Relaxed surfaces of BiInS2 (P21/m)

Miller indices refer to the conventional cell with roughly a = 6.5 Å, b = 3.8 Å, c = 8.8 Å, beta = 105.8°. A slab's termination, or an adsorbate's site, needn't be the most stable one. Unless it was free, the lattice is the bulk crystal's, which may come from another functional.

A (101) slab (6 Bi, 6 In and 12 S atoms), relaxed in r2SCAN+rVV10:
24
Lattice="3.7496 0 0 0 12.0875 0 0 0 26.3591" pbc="T T F"
S 0.937 1.654 7.176
S 0.937 10.243 7.573
In 2.812 12.029 7.75
Bi 2.812 6.666 8.066
S 2.812 4.448 9.393
In 0.937 2.481 9.583
Bi 0.937 8.701 9.809
S 2.812 0.74 10.173
S 0.937 6.69 11.79
In 2.812 4.901 12.022
S 0.937 3.095 12.147
Bi 2.812 10.996 12.271
Bi 0.937 1.092 14.088
S 2.812 8.992 14.212
In 0.937 7.187 14.337
S 2.812 5.398 14.569
S 0.937 11.348 16.186
Bi 2.812 3.387 16.55
In 2.812 9.606 16.776
S 0.937 7.64 16.966
Bi 0.937 5.421 18.293
In 0.937 0.059 18.609
S 2.812 1.845 18.786
S 2.812 10.434 19.183

A (20-1) slab (8 Bi, 8 In and 16 S atoms), relaxed in r2SCAN+rVV10:
32
Lattice="3.7496 0 0 0 16.9816 0 0 0 26.9182" pbc="T T F"
S 0.937 2.913 7.127
S 2.812 10.853 7.489
Bi 2.812 8.338 8.017
In 2.812 3.712 8.414
In 0.937 12.105 8.783
S 2.812 13.752 9.485
S 0.937 5.455 9.578
Bi 0.937 8.041 10.445
Bi 2.812 16.95 10.662
S 2.812 2.6 10.772
S 0.937 10.856 10.963
In 0.937 4.167 11.831
In 2.812 12.487 11.788
S 0.937 13.952 12.819
S 2.812 5.543 13.01
Bi 0.937 16.721 13.148
Bi 2.812 8.342 13.771
S 0.937 2.539 13.908
S 2.812 11.111 14.099
In 2.812 3.915 15.087
In 0.937 12.577 15.13
S 2.812 14.207 15.955
S 0.937 5.482 16.146
Bi 0.937 8.114 16.257
Bi 2.812 0.041 16.473
S 2.812 2.628 17.341
S 0.937 11.312 17.433
In 2.812 12.958 18.135
In 0.937 4.37 18.504
Bi 0.937 16.725 18.901
S 0.937 14.211 19.429
S 2.812 5.169 19.792
